Relaxed crystal structures

GaBi (F-43m), relaxed in r2SCAN+rVV10:
{"group": "F-43m", "cell": {"a": 6.318}, "sites": [["Ga", "4a", 0, 0, 0], ["Bi", "4c", 0.25, 0.25, 0.25]]}
